Relaxed point defects in AlIn4As5 (R3m)

Each is one defect in a periodic cell, named by the atoms that it adds and removes. Nearby atoms may have rearranged, and its site needn't be the most stable one. Unless it was free, the lattice is the bulk crystal's, which may come from another functional.

One As vacancy (Al7As34In28, charge -3), relaxed in r2SCAN+rVV10:
69
Lattice="-8.4787 -7.3428 0 2.1197 -11.0141 0 0 -2.4476 17.3374" pbc="T T T"
Al -4.228 -14.676 0.003
Al -6.348 -11.027 0.042
Al -2.104 -11.031 0.046
Al -8.472 -7.356 0.007
Al -4.224 -7.348 0.02
Al 0.003 -7.345 0.01
Al -2.114 -3.682 0.04
As -6.357 -18.375 2.448
As -4.251 -14.677 2.444
As -6.36 -11.029 2.49
As -2.128 -11.037 2.5
As -4.236 -7.345 2.473
As -0.013 -7.343 2.46
As -2.119 -3.683 2.49
In -6.358 -15.927 3.377
In 0.018 -12.247 3.427
In -6.351 -8.575 3.423
In -2.113 -8.587 3.436
In -4.254 -4.892 3.413
In -4.252 -12.265 3.489
In 0.008 -4.912 3.479
As -6.354 -15.891 5.971
As 0.033 -12.261 6.048
As -6.362 -8.598 6.042
As -4.272 -4.884 6.025
As -4.408 -12.364 6.108
As -2.145 -8.606 6.061
As 0.115 -5.015 6.094
In -2.144 -13.417 6.932
In -2.122 -6.101 6.924
In -4.277 -17.156 6.959
In -4.253 -9.901 6.976
In 0.06 -9.793 6.951
In 0.019 -2.556 6.992
In -6.377 -13.711 7.556
As -4.28 -16.896 9.588
As -2.055 -13.345 9.552
As -4.46 -9.959 9.619
As 0.089 -9.516 9.583
As -2.224 -6.164 9.551
As 0.183 -2.552 9.626
In 0.313 -6.799 10.129
In -4.54 -14.169 10.183
In -6.34 -18.351 10.37
In -2.077 -10.843 10.372
In -4.399 -7.4 10.402
In -2.089 -3.662 10.368
In -6.381 -11.763 10.549
As -4.22 -14.668 12.935
As 0.02 -7.318 12.9
As -2.085 -3.681 13.05
As -6.351 -18.326 13.05
As -6.355 -11.014 13.142
As -2.125 -11.005 13.05
As -4.236 -7.347 13.059
In -2.122 -15.884 13.931
In -6.342 -15.84 13.922
In 0.018 -12.242 13.944
In -2.055 -8.549 13.932
In -4.229 -12.284 13.999
In -6.356 -8.556 13.984
In 0.028 -4.955 14.006
As -6.362 -15.904 16.612
As -2.11 -15.911 16.624
As 0 -12.243 16.629
As -2.117 -8.562 16.619
As -4.223 -12.248 16.669
As -6.358 -8.563 16.651
As -0.004 -4.911 16.666

One As vacancy (Al7As34In28, charge +1), relaxed in r2SCAN+rVV10:
69
Lattice="-8.4787 -7.3428 0 2.1197 -11.0141 0 0 -2.4476 17.3374" pbc="T T T"
Al -4.233 -14.698 0.01
Al -6.357 -11.013 0.028
Al -2.112 -11.016 0.013
Al 2.115 -11.018 0.017
Al -4.232 -7.341 0.014
Al 0.001 -7.345 0.018
Al -2.127 -3.667 0.004
As -6.36 -18.365 2.469
As -4.222 -14.691 2.465
As -6.362 -11.004 2.479
As -2.092 -11.01 2.464
As -4.228 -7.335 2.468
As -0.005 -7.338 2.471
As -2.142 -3.654 2.464
In -6.347 -15.916 3.343
In -4.217 -12.233 3.332
In 0.017 -12.242 3.415
In -6.342 -8.554 3.381
In -2.113 -8.573 3.386
In -4.225 -4.905 3.405
In -0.011 -4.888 3.356
As -6.347 -15.971 5.997
As -4.16 -12.201 5.985
As -2.124 -8.583 6.018
As -6.359 -8.548 6.012
As -4.209 -4.901 6.038
As -0.063 -4.858 6.015
As 0.016 -12.236 6.05
In -6.339 -13.454 6.467
In -4.192 -17.134 6.962
In -2.08 -13.486 6.967
In -4.25 -9.774 6.95
In -0.006 -9.792 6.96
In -2.115 -6.172 6.984
In 0.034 -2.427 6.977
As -4.277 -17.025 9.582
As -2.216 -13.363 9.58
As -4.365 -9.885 9.574
As 0.131 -9.705 9.582
As -2.025 -6.238 9.605
As 0.037 -2.601 9.592
In -4.544 -14.457 10.437
In -6.372 -11.437 10.45
In -2.22 -3.727 10.437
In -6.291 -18.452 10.491
In -2.081 -10.872 10.465
In -4.291 -7.37 10.495
In 0.34 -7.182 10.474
As -6.372 -18.353 13.108
As -4.285 -14.656 13.066
As -0.008 -14.686 13.073
As -6.378 -11.044 13.072
As -2.135 -11.009 13.09
As -4.261 -7.346 13.106
As 0.02 -7.33 13.09
In -6.355 -15.905 14.043
In -2.127 -15.896 13.967
In -4.254 -12.233 14.035
In -0.011 -12.249 14.003
In -6.378 -8.587 13.996
In -2.116 -8.571 13.987
In -0.005 -4.901 14.037
As -2.14 -15.9 16.629
As -2.117 -8.554 16.643
As -6.36 -15.91 16.682
As -4.24 -12.233 16.676
As -0.006 -12.236 16.653
As -6.365 -8.582 16.651
As -0.012 -4.894 16.674

One As vacancy (Al7As34In28, charge -1), relaxed in r2SCAN+rVV10:
69
Lattice="-8.4787 -7.3428 0 2.1197 -11.0141 0 0 -2.4476 17.3374" pbc="T T T"
Al -4.202 -14.717 0.023
Al -6.318 -11.039 0.032
Al -8.429 -7.345 0.038
Al -2.089 -11.05 0.052
Al -4.191 -7.361 0.059
Al -2.069 -3.677 0.051
Al 0.097 -7.403 0.164
As -6.288 -18.37 2.474
As -4.192 -14.726 2.457
As -6.32 -11.084 2.469
As -2.097 -11.051 2.504
As -4.191 -7.356 2.502
As -2.024 -3.65 2.492
As 0.215 -7.493 2.672
In -4.206 -12.308 3.433
In -6.314 -8.652 3.379
In -2.055 -8.59 3.427
In 0.05 -4.982 3.418
In -4.146 -4.868 3.363
In 0.078 -12.211 3.451
In -6.016 -16.098 3.8
As -6.364 -8.518 5.995
As -0.095 -4.888 6.035
As -4.261 -4.716 5.981
As -4.516 -12.476 6.062
As 0.071 -11.876 6.077
As -2.206 -8.666 6.052
In -4.531 -16.884 6.344
In -2.101 -13.244 6.88
In -4.365 -9.958 6.916
In 0.241 -9.224 6.945
In -2.265 -6.153 6.857
In -0.037 -2.384 6.883
In -6.735 -13.922 6.957
As -4.348 -17.062 9.19
As -2.166 -13.431 9.528
As -4.287 -9.788 9.542
As -2.145 -6.101 9.513
As -0.031 -2.407 9.529
As -6.436 -13.455 9.562
As -0.043 -9.759 9.551
In -4.339 -7.274 10.29
In -6.344 -18.288 10.389
In -4.294 -14.722 10.38
In -6.405 -11.007 10.446
In -2.144 -3.65 10.422
In -2.145 -11.001 10.466
In -0.042 -7.351 10.535
As -6.344 -18.353 13.045
As -4.25 -14.707 13.04
As -4.252 -7.335 12.989
As -0.011 -14.676 13.072
As -6.361 -11.017 13.083
As -2.126 -11.005 13.104
As -0.02 -7.332 13.153
In -6.354 -15.93 14.017
In -2.118 -15.928 13.988
In -4.234 -12.269 13.996
In 0.02 -12.231 14.006
In -6.333 -8.563 13.986
In -2.137 -8.566 14.042
In 0.002 -4.874 14.025
As -2.087 -15.934 16.649
As -6.315 -8.583 16.641
As -6.329 -15.935 16.671
As -4.209 -12.259 16.658
As 0.03 -12.256 16.673
As -2.063 -8.59 16.726
As 0.037 -4.895 16.671

One As vacancy (Al7As34In28, charge -2, atomic moments summing to 0.5 μB), relaxed in r2SCAN+rVV10:
69
Lattice="-8.4787 -7.3428 0 2.1197 -11.0141 0 0 -2.4476 17.3374" pbc="T T T"
Al -6.327 -11.034 0.049
Al -8.44 -7.354 0.036
Al -4.213 -14.713 0.05
Al -2.094 -11.047 0.061
Al -4.21 -7.357 0.06
Al 0.056 -7.382 0.119
Al -2.077 -3.678 0.057
As -6.308 -18.343 2.46
As -4.268 -14.756 2.477
As -6.333 -11.057 2.487
As -2.113 -11.047 2.509
As -4.22 -7.342 2.498
As -2.052 -3.655 2.498
As 0.145 -7.458 2.583
In -4.221 -12.326 3.425
In 0.078 -12.209 3.434
In -6.345 -8.614 3.409
In -2.082 -8.572 3.412
In 0.035 -4.978 3.423
In -4.194 -4.856 3.383
In -6.19 -16.063 3.852
As -2.194 -8.661 6.04
As -6.359 -8.418 6.027
As -4.264 -4.748 6.002
As -4.49 -12.466 6.06
As 0.092 -11.905 6.063
As -0.002 -4.928 6.052
In -4.635 -16.742 6.482
In 0.295 -9.242 6.841
In -2.22 -6.143 6.832
In -6.622 -14.034 6.945
In -2.082 -13.27 6.857
In -4.377 -9.924 6.887
In 0.008 -2.4 6.858
As -4.288 -17.1 9.298
As -2.154 -13.444 9.517
As -4.27 -9.794 9.53
As -0.017 -9.774 9.493
As -2.129 -6.121 9.503
As -0.018 -2.413 9.521
As -6.4 -13.47 9.561
In -6.336 -18.293 10.406
In -4.27 -14.739 10.41
In -6.39 -11.017 10.433
In -2.121 -11.005 10.433
In -4.303 -7.296 10.351
In -2.13 -3.666 10.4
In -0.017 -7.369 10.496
As -4.236 -7.341 13.03
As -6.35 -18.353 13.06
As -4.232 -14.699 13.066
As 0 -14.681 13.058
As -6.356 -11.018 13.078
As -2.119 -11.006 13.084
As -0.01 -7.341 13.126
In -6.345 -15.92 14.02
In -2.101 -15.927 14.004
In -4.225 -12.256 14.003
In 0.015 -12.241 14.004
In -6.335 -8.565 13.991
In -2.122 -8.571 14.038
In 0.007 -4.888 14.012
As -6.331 -8.58 16.641
As -6.336 -15.926 16.671
As -2.094 -15.932 16.66
As -4.216 -12.255 16.664
As 0.018 -12.256 16.665
As -2.089 -8.583 16.704
As 0.028 -4.904 16.66

One Al vacancy (Al6As35In28, charge -3), loosely relaxed in r2SCAN+rVV10:
69
Lattice="-8.4787 -7.3428 0 2.1197 -11.0141 0 0 -2.4476 17.3374" pbc="T T T"
As -6.362 -18.349 1.983
As -4.262 -14.688 2.467
As -6.356 -10.996 2.462
As -2.119 -11.03 2.462
As -4.247 -7.351 2.463
As 0.019 -7.345 2.466
As -2.125 -3.653 2.465
In -6.353 -16.086 3.272
In 0.151 -12.151 3.259
In -2.111 -8.575 3.343
In -6.5 -8.478 3.257
In -4.236 -4.895 3.345
In 0.009 -4.896 3.344
In -4.242 -12.243 3.361
As 0.005 -12.234 5.941
As -6.376 -8.554 5.939
As -6.366 -15.913 5.951
As -4.242 -12.237 6.009
As -2.115 -8.566 6.003
As -4.251 -4.902 6.002
As -0.001 -4.885 5.999
In -4.258 -17.144 6.916
In -6.357 -13.479 6.904
In -2.095 -13.463 6.898
In -4.254 -9.777 6.89
In 0.022 -9.808 6.91
In -2.112 -6.119 6.916
In 0.006 -2.431 6.908
As -6.36 -13.457 9.546
As -2.115 -13.463 9.542
As -4.262 -9.78 9.534
As 0.003 -9.799 9.548
As -0.005 -2.441 9.547
As -4.254 -17.135 9.556
As -2.118 -6.108 9.554
In -6.356 -18.369 10.531
In -4.232 -14.687 10.491
In -6.364 -11.014 10.512
In -2.13 -11.012 10.469
In 0.009 -7.353 10.483
In -4.231 -7.339 10.486
In -2.107 -3.666 10.518
As -6.364 -18.391 13.146
As -4.243 -14.681 13.112
As 0.023 -14.665 13.133
As -6.396 -10.993 13.13
As -2.129 -11.019 13.086
As -4.249 -7.337 13.1
As 0.008 -7.335 13.097
In -2.092 -15.905 14.048
In -4.256 -12.222 14.046
In -2.111 -8.57 14.026
In -6.357 -15.936 14.053
In -0.025 -12.229 14.16
In -6.331 -8.56 14.168
In 0.004 -4.921 14.162
As -6.33 -15.974 16.688
As -2.086 -15.85 16.684
As -4.324 -12.229 16.682
As -2.111 -8.567 16.664
As -0.01 -12.251 16.756
As -6.366 -8.572 16.763
As -0.002 -4.871 16.757
Al -4.136 -17.184 17.327
Al -6.454 -13.522 17.324
Al -2.142 -13.359 17.324
Al -0.03 -9.847 17.328
Al -4.257 -9.729 17.326
Al -2.048 -6.126 17.325

One Al vacancy (Al6As35In28, charge -2, atomic moments summing to 0.6 μB), loosely relaxed in r2SCAN+rVV10:
69
Lattice="-8.4787 -7.3428 0 2.1197 -11.0141 0 0 -2.4476 17.3374" pbc="T T T"
Al -4.18 -14.708 0.018
Al -6.437 -11.066 0.003
Al -0.045 -7.399 0.001
Al -4.243 -7.299 0.009
Al -2.078 -3.661 0.007
As -6.322 -18.365 1.912
As -4.266 -14.694 2.483
As -6.345 -10.999 2.471
As -2.113 -11.031 2.462
As 0.027 -7.354 2.47
As -4.229 -7.345 2.475
As -2.105 -3.646 2.475
In -6.36 -16.111 3.283
In 0.159 -12.129 3.255
In -6.489 -8.469 3.264
In -4.238 -12.242 3.385
In -2.104 -8.577 3.364
In -4.232 -4.883 3.363
In 0.019 -4.901 3.365
As 0.015 -12.226 5.929
As -6.376 -8.551 5.937
As -6.366 -15.921 5.951
As -4.239 -12.237 6.019
As -2.112 -8.566 6.012
As -4.246 -4.9 6.009
As -0.002 -4.887 6.008
In -4.255 -17.143 6.92
In -6.359 -13.484 6.903
In -2.088 -13.459 6.896
In -4.255 -9.773 6.893
In 0.021 -9.809 6.921
In -2.113 -6.121 6.929
In 0.006 -2.428 6.908
As -6.359 -13.462 9.542
As -2.111 -13.459 9.538
As -4.261 -9.779 9.534
As -0.008 -2.441 9.543
As -4.253 -17.135 9.557
As 0.003 -9.797 9.554
As -2.122 -6.11 9.563
In -6.356 -18.369 10.522
In -4.229 -14.686 10.48
In -6.365 -11.015 10.491
In -2.131 -11.011 10.465
In 0.009 -7.35 10.479
In -4.238 -7.344 10.49
In -2.11 -3.666 10.511
As -6.375 -18.391 13.139
As -4.244 -14.681 13.104
As 0.015 -14.667 13.129
As -6.395 -11.004 13.112
As -2.131 -11.018 13.083
As -4.256 -7.34 13.111
As 0.007 -7.339 13.096
In -6.356 -15.935 14.042
In -2.102 -15.904 14.043
In -4.257 -12.223 14.037
In -2.114 -8.57 14.021
In -6.354 -8.576 14.14
In -0.002 -4.916 14.138
In -0.034 -12.232 14.154
As -6.356 -15.967 16.679
As -2.104 -15.86 16.682
As -4.318 -12.23 16.675
As -6.332 -8.555 16.749
As -2.112 -8.546 16.66
As -0.001 -4.896 16.739
As -0.012 -12.258 16.751
Al -2.149 -13.361 17.329

One In vacancy (Al7As35In27, charge -3), relaxed in r2SCAN+rVV10:
69
Lattice="-8.4787 -7.3428 0 2.1197 -11.0141 0 0 -2.4476 17.3374" pbc="T T T"
Al -6.354 -18.35 0.012
Al -4.241 -14.693 0.015
Al -6.354 -11.019 0.002
Al -2.108 -11.013 0.003
Al -4.235 -7.34 0.006
Al 0.012 -7.348 0.017
Al -2.115 -3.673 0.013
As -6.36 -18.357 2.464
As -4.243 -14.684 2.469
As -6.359 -11.007 2.457
As -2.116 -11.011 2.459
As -4.244 -7.346 2.463
As 0.003 -7.336 2.471
As -2.127 -3.668 2.468
In -6.354 -15.916 3.433
In -4.232 -12.236 3.411
In 0.008 -12.238 3.431
In -6.356 -8.568 3.432
In -2.109 -8.568 3.417
In -4.24 -4.905 3.424
In 0.006 -4.887 3.417
As -6.359 -15.948 6.047
As -4.244 -12.236 6.033
As 0.021 -12.232 6.044
As -6.396 -8.551 6.046
As -2.105 -8.581 6.038
As -4.265 -4.911 6.044
As 0.004 -4.876 6.034
In -6.36 -13.496 6.963
In -2.096 -13.468 6.969
In -4.255 -9.774 6.967
In -2.109 -6.125 6.959
In -4.233 -17.143 7.121
In 0.003 -9.804 7.099
In 0.006 -2.462 7.11
As -6.364 -13.461 9.585
As -2.133 -13.473 9.593
As -4.242 -9.765 9.59
As -2.103 -6.118 9.582
As -4.598 -17.345 9.701
As 0.333 -10.014 9.681
As 0.005 -2.036 9.685
In -4.237 -14.848 10.382
In -6.484 -10.95 10.371
In -2.005 -10.944 10.374
In 0.007 -7.518 10.372
In -4.356 -7.237 10.375
In -1.962 -3.601 10.366
As -6.359 -18.35 12.712
As 0.001 -14.654 13.049
As -6.359 -10.979 13.049
As -4.275 -14.696 13.059
As -2.095 -11.03 13.052
As 0.027 -7.355 13.051
As -4.259 -7.345 13.053
In -6.354 -16.064 13.938
In -2.112 -15.904 13.945
In -4.234 -12.239 13.939
In 0.141 -12.168 13.929
In -2.109 -8.571 13.942
In -6.474 -8.489 13.926
In 0.01 -4.898 13.939
As -6.363 -15.911 16.629
As -2.125 -15.907 16.632
As -4.242 -12.235 16.626
As 0.001 -12.231 16.623
As -6.365 -8.562 16.622
As -2.12 -8.564 16.63
As -0.004 -4.892 16.628

One In vacancy (Al7As35In27, charge -2, atomic moments summing to 0.6 μB), loosely relaxed in r2SCAN+rVV10:
69
Lattice="-8.4787 -7.3428 0 2.1197 -11.0141 0 0 -2.4476 17.3374" pbc="T T T"
Al -6.354 -18.351 0.011
Al -4.239 -14.691 0.015
Al 0.012 -7.343 0.026
Al -2.117 -3.676 0.016
As -6.365 -18.356 2.462
As -4.242 -14.685 2.47
As -6.359 -11.014 2.45
As -2.113 -11.006 2.453
As -4.239 -7.344 2.457
As 0.003 -7.327 2.482
As -2.134 -3.673 2.474
In -6.356 -15.915 3.42
In -4.229 -12.235 3.396
In 0.004 -12.242 3.414
In -6.355 -8.569 3.395
In -2.105 -8.567 3.41
In -4.248 -4.911 3.423
In 0.006 -4.876 3.42
As -6.371 -15.943 6.037
As -4.241 -12.234 6.021
As 0.008 -12.233 6.032
As -6.379 -8.558 6.01
As -2.098 -8.579 6.037
As 0.002 -4.86 6.049
As -4.278 -4.918 6.053
In -6.356 -13.491 6.942
In -4.248 -9.776 6.947
In -2.114 -6.122 6.945
In -2.104 -13.471 6.953
In -4.259 -17.163 7.09
In 0.002 -9.809 7.093
In 0.012 -2.425 7.074
As -6.401 -13.452 9.568
As -2.16 -13.5 9.58
As -4.193 -9.761 9.573
As -2.104 -6.092 9.575
As -4.621 -17.373 9.693
As 0.381 -10.049 9.68
As 0.036 -2.027 9.677
In -4.299 -14.827 10.436
In -1.987 -10.958 10.4
In -6.428 -10.926 10.411
In -0.019 -7.532 10.397
In -4.359 -7.243 10.407
In -2 -3.57 10.42
As -6.345 -18.36 12.658
As -4.279 -14.705 13.085
As 0.013 -14.651 13.076
As -6.352 -10.979 13.067
As -2.089 -11.034 13.062
As 0.026 -7.365 13.058
As -4.247 -7.344 13.066
In -6.366 -16.085 13.945
In 0.15 -12.152 13.937
In -6.476 -8.478 13.934
In -2.112 -15.905 13.96
In -4.231 -12.235 13.953
In -2.108 -8.576 13.96
In 0.015 -4.905 13.954
As -6.362 -15.918 16.625
As -2.121 -15.906 16.636
As -4.24 -12.238 16.626
As 0.01 -12.223 16.622
As -6.368 -8.559 16.62
As -2.119 -8.566 16.637
As -0.005 -4.894 16.631
Al -6.356 -13.469 17.331
Al -2.104 -13.457 17.333
Al -4.238 -9.788 17.335

One interstitial As atom (Al7As36In28, charge +1), loosely relaxed in r2SCAN+rVV10:
71
Lattice="-8.4787 -7.3428 0 2.1197 -11.0141 0 0 -2.4476 17.3374" pbc="T T T"
Al -2.307 -3.859 0.044
Al -6.101 -17.851 0.091
Al -4.19 -14.581 0.058
Al -6.32 -11.108 0.089
Al -2.232 -10.985 0.064
Al -4.24 -7.406 0.064
Al -0.03 -7.26 0.094
As -6.349 -18.306 2.448
As -4.253 -14.649 2.491
As -6.389 -11.004 2.511
As -2.171 -10.979 2.486
As -4.252 -7.323 2.489
As -0.016 -7.316 2.516
As -2.155 -3.671 2.466
In -0.024 -12.213 3.306
In -6.356 -15.871 3.427
In -4.256 -12.224 3.436
In -6.353 -8.549 3.39
In -2.133 -8.542 3.412
In -4.264 -4.881 3.413
In -0.03 -4.876 3.419
As -0.001 -12.243 5.94
As -6.377 -15.906 6.036
As -4.266 -12.236 6.038
As -6.38 -8.558 6.003
As -2.138 -8.576 6.021
As -4.256 -4.899 6.024
As -0.022 -4.894 6.03
In -4.249 -17.14 6.929
In -6.375 -13.466 6.945
In -2.113 -13.456 6.878
In -4.258 -9.79 6.919
In -0.009 -9.822 6.896
In -2.128 -6.137 6.919
In -0.008 -2.446 6.902
As -2.152 -13.456 9.503
As -4.265 -9.785 9.543
As -0.018 -9.827 9.521
As -2.131 -6.135 9.538
As -0.014 -2.452 9.529
As -4.259 -17.142 9.554
As -6.374 -13.464 9.568
In -4.236 -14.7 10.445
In -2.143 -11.025 10.427
In -0.003 -7.387 10.408
In -4.242 -7.348 10.448
In -2.147 -3.674 10.372
In -6.366 -18.381 10.45
In -6.365 -11.015 10.456
As -0.032 -14.666 12.994
As -0.026 -7.483 13.04
As -6.385 -18.368 13.095
As -4.25 -14.699 13.077
As -6.369 -11.011 13.098
As -2.196 -11.022 13.057
As -4.262 -7.332 13.074
In 0.001 -5.025 13.77
In -6.329 -15.94 14.018
In -2.115 -15.907 13.998
In -4.266 -12.279 14.009
In -0.059 -12.191 13.969
In -6.371 -8.561 14.003
In -2.182 -8.602 14.003
As -0.974 -3.329 15.908
As -2.198 -8.674 16.647
As -6.141 -8.38 16.637
As -0.121 -5.473 16.61
As -6.375 -15.947 16.667
As -2.146 -15.848 16.651
As -4.344 -12.26 16.657
As -0.211 -12.114 16.688

One interstitial As atom (Al7As36In28, charge -1), loosely relaxed in r2SCAN+rVV10:
71
Lattice="-8.4787 -7.3428 0 2.1197 -11.0141 0 0 -2.4476 17.3374" pbc="T T T"
Al -4.359 -14.735 0.013
Al -4.251 -7.321 0.004
Al -0.091 -7.269 0.016
Al 0.006 -0.097 0.026
Al -6.056 -11.13 0.067
As 0.405 -2.599 0.438
As -4.266 -7.328 2.447
As -2.189 -3.644 2.433
As -6.371 -18.257 2.489
As -4.299 -14.699 2.469
As -2.084 -10.997 2.454
As -0.044 -7.267 2.463
As -6.217 -11.06 2.556
In -6.384 -8.566 3.332
In -2.135 -8.546 3.343
In 0.005 -4.807 3.308
In -6.427 -15.849 3.433
In -4.121 -12.285 3.433
In 0.038 -12.22 3.36
In -4.278 -4.883 3.366
As -6.408 -15.86 6.05
As -4.262 -12.213 6.033
As -0.024 -12.233 5.987
As -6.39 -8.536 5.976
As -2.149 -8.545 5.973
As -4.293 -4.887 5.994
As -0.041 -4.854 5.96
In -4.281 -17.121 6.917
In -2.144 -13.453 6.883
In -6.403 -13.41 6.918
In -4.262 -9.754 6.896
In -0.038 -9.793 6.891
In -2.144 -6.1 6.873
In -0.006 -2.428 6.906
As -4.29 -17.118 9.543
As -6.415 -13.424 9.544
As -2.228 -13.411 9.484
As -4.272 -9.751 9.527
As -0.046 -9.796 9.512
As -2.168 -6.091 9.502
As -0.039 -2.433 9.527
In -2.225 -3.615 10.328
In -0.047 -7.349 10.4
In -6.397 -18.354 10.456
In -4.296 -14.675 10.451
In -6.373 -10.982 10.456
In -2.157 -10.993 10.463
In -4.269 -7.313 10.456
As -0.105 -14.629 12.912
As -0.018 -7.42 13.019
As -6.388 -18.367 13.078
As -4.258 -14.691 13.073
As -6.335 -11.001 13.075
As -2.123 -11.005 13.084
As -4.268 -7.326 13.08
In -0.042 -4.925 13.662
In -6.35 -15.927 14.008
In -2.116 -15.901 14.035
In -4.215 -12.258 14.002
In -6.379 -8.562 14.018
In -2.155 -8.562 14.012
In -0.006 -12.257 14.05
As -1.098 -4.328 15.911
As -6.409 -15.949 16.646
As -4.112 -12.207 16.638
As -2.316 -15.919 16.681
As 0.015 -12.135 16.694
As -6.401 -8.619 16.651
As -2.181 -8.483 16.651
Al -2.054 -13.452 17.334
Al -2.21 -6.039 17.301

One interstitial As atom (Al7As36In28, charge -3), loosely relaxed in r2SCAN+rVV10:
71
Lattice="-8.4787 -7.3428 0 2.1197 -11.0141 0 0 -2.4476 17.3374" pbc="T T T"
As -6.38 -18.394 2.402
As -4.318 -14.765 2.443
As -6.264 -11.04 2.445
As -2.083 -11.029 2.381
As -4.238 -7.347 2.404
As -0.032 -7.256 2.445
As -2.143 -3.651 2.407
In -6.436 -15.95 3.338
In -4.171 -12.297 3.322
In -6.354 -8.577 3.298
In -2.107 -8.588 3.294
In -4.249 -4.898 3.303
In 0.019 -4.827 3.328
In 0.004 -12.248 3.364
As -6.394 -15.913 5.982
As -4.217 -12.25 5.971
As -0.005 -12.231 6.005
As -6.353 -8.559 5.953
As -2.122 -8.562 5.951
As -4.245 -4.893 5.955
As -0.001 -4.852 5.974
In -4.242 -17.131 6.882
In -6.355 -13.455 6.879
In -2.109 -13.478 6.922
In -4.228 -9.796 6.889
In -0.017 -9.79 6.935
In -2.11 -6.116 6.88
In 0.019 -2.422 6.925
As -4.252 -17.117 9.514
As -6.372 -13.452 9.514
As -2.119 -13.459 9.533
As -4.246 -9.781 9.528
As -2.13 -6.081 9.506
As -0.019 -2.436 9.538
As -0.008 -9.773 9.557
In -6.349 -18.355 10.483
In -4.241 -14.673 10.466
In -6.367 -11.009 10.468
In -2.119 -11.016 10.476
In -4.233 -7.324 10.455
In -0.018 -7.315 10.478
In -2.125 -3.657 10.554
As -6.371 -18.35 13.096
As -4.235 -14.676 13.08
As -6.405 -11.029 13.086
As -2.097 -11.013 13.09
As -4.256 -7.288 13.075
As -0.012 -7.293 13.098
As -0.011 -14.674 13.179
In -6.362 -15.894 14.024
In -4.24 -12.219 13.985
In -6.344 -8.574 13.995
In -2.133 -8.553 13.984
In -2.162 -15.904 14.227
In 0.018 -12.196 14.221
In 0.014 -4.903 14.26
As 0.012 -14.737 16.281
As -3.965 -12.239 16.612
As -6.49 -8.828 16.627
As -2.278 -8.361 16.621
As -6.357 -15.89 16.666
As -2.642 -16.11 16.8
As 0.094 -11.719 16.807
As 0.437 -5.21 16.836
Al -1.81 -13.451 17.234
Al -4.532 -17.459 17.311
Al -5.93 -13.552 17.328
Al -4.247 -9.808 17.278
Al -0.109 -9.396 17.316
Al -2.315 -5.922 17.27
Al -0.132 -2.704 17.259

One interstitial As atom (Al7As36In28, charge +2, atomic moments summing to 0.5 μB), loosely relaxed in r2SCAN+rVV10:
71
Lattice="-8.4787 -7.3428 0 2.1197 -11.0141 0 0 -2.4476 17.3374" pbc="T T T"
Al -4.224 -14.699 0.03
Al -6.336 -11.029 0.03
Al -2.11 -11.033 0.021
Al -8.459 -7.358 0.026
Al -4.218 -7.357 0.015
Al 0.016 -7.358 0.027
Al -2.103 -3.686 0.011
As -6.346 -18.365 2.469
As -4.235 -14.691 2.472
As -6.32 -11.017 2.479
As -2.12 -11.035 2.459
As 0.013 -7.378 2.476
As -4.218 -7.347 2.456
As -2.134 -3.663 2.458
In 0.01 -4.903 3.233
In 0.013 -12.235 3.348
In -6.331 -8.565 3.338
In -2.111 -8.599 3.342
In -6.329 -15.929 3.371
In -4.21 -12.262 3.395
In -4.234 -4.91 3.351
As -6.354 -15.927 5.998
As -4.2 -12.267 6.02
As -0.027 -12.212 5.978
As -2.108 -8.668 5.969
As -6.256 -8.551 5.964
As -4.277 -4.88 5.983
As 0.011 -4.91 5.951
In -2.236 -6.243 6.777
In 0.044 -2.295 6.774
In -4.241 -17.148 6.91
In -6.299 -13.498 6.904
In -2.069 -13.488 6.943
In -4.213 -9.847 6.942
In 0.04 -9.794 6.933
As -0.484 -4.625 8.527
As -4.285 -17.16 9.542
As -2.174 -13.469 9.558
As -6.382 -13.444 9.56
As -4.19 -9.771 9.559
As -0.046 -9.8 9.553
As -2.179 -6.181 9.577
As 0.047 -2.372 9.559
In -4.273 -14.713 10.5
In -6.273 -10.997 10.531
In -2.121 -11.041 10.526
In 0.01 -7.389 10.542
In -6.414 -18.221 10.594
In -4.392 -7.388 10.587
In -2.24 -3.594 10.632
As -4.233 -14.708 13.11
As -6.336 -11.024 13.133
As -2.114 -11.036 13.128
As 0.02 -7.365 13.141
As -6.347 -18.382 13.172
As -4.215 -7.348 13.163
As -2.092 -3.688 13.203
In -4.22 -12.273 14.042
In -2.083 -8.602 14.044
In -6.329 -15.924 14.063
In -2.12 -15.917 14.057
In 0.002 -12.242 14.073
In -6.326 -8.595 14.061
In 0.055 -4.93 14.055
As -6.35 -15.921 16.693
As -2.112 -15.923 16.684
As -4.229 -12.25 16.674
As 0.007 -12.252 16.698
As -6.347 -8.577 16.689
As -2.106 -8.579 16.676
As 0.016 -4.908 16.686
